Crystal record: Ni8Au (I4/mmm)

The starting structure is a guess, made by putting other elements into a known structure and scaling its cell.

The geometry is from r2SCAN (our DFT code, 500 eV cutoff) under symmetry constraints. Single-point runs followed with PBEsol+SOC (VASP). Values from PBEsol (our DFT code) and the machine-learned potential MACE-MPA-0 follow a separate relaxation.

Computing times, on virtual CPUs of a shared AMD EPYC server
Method | k-points | One run
r2SCAN (our DFT code) | 9×9×9 | 52 s on 4 CPUs
r2SCAN (VASP) | 9×9×9 | not given
PBEsol (our DFT code) | 9×9×9 | 77 s on 1 CPU
PBEsol+SOC (VASP) | 9×9×9 | not given
r2SCAN+rVV10 (our DFT code) | 9×9×9 | 2.5 min on 2 CPUs
mBEEF (VASP) | 9×9×9 | not given
HSE06 (our DFT code) | 9×9×9 | 88 s on 16 CPUs
HISS (our DFT code) | 9×9×9 | 2 min on 16 CPUs
MACE-MPA-0 | n/a | under 1 s on 1 CPU
PBEsol+DMFT (w2dynamics) | 10×10×10 | not given
One run is the wall time to compute the 9-atom cell from scratch, at fixed geometry with those k-points, plus any analysis of its bands, orbitals and charges, which differs between methods. DMFT's k-points and times are for primitive cells, which can have fewer atoms, and one run covers its bands and all the iterations of its loop.

r2SCAN tends to overstate a metal's moments. The density of states is a broadened average over interpolated bands, and can be 20% or more from the value at the Fermi level itself. Bulk Ni8Au was computed with parallel spins. At its relaxed geometry under PBEsol, one antiparallel start ends about 25 meV per magnetic atom higher, and no other order was tried. That test may not hold for r2SCAN, which finds much larger moments.

Tetragonal, I4/mmm (No. 139), with a = 7.583 Å, c = 3.549 Å
Ni 8h (0.325, 0.325, 0), 8i (0, 0.341, 0)
Au 2a (0, 0, 0)

At 0 K, PBEsol finds no imaginary vibration at the zone centre. In r2SCAN it is unstable against its elements.

Formation energy (eV/atom): r2SCAN gives 0.059, PBEsol gives 0.051, MACE-MPA-0 gives 0.056
Bulk modulus (GPa): PBEsol gives 221, MACE-MPA-0 gives 190
Density of states within 0.4 eV of E_F (states/eV per atom): r2SCAN gives 1.18, PBEsol gives 1.50, PBEsol+SOC gives 1.53
Shear modulus (GPa): PBEsol gives 90, MACE-MPA-0 gives 82

The hybrid HISS in our DFT code disagrees on the density of states within 0.4 eV of E_F, giving 0.24 states/eV per atom.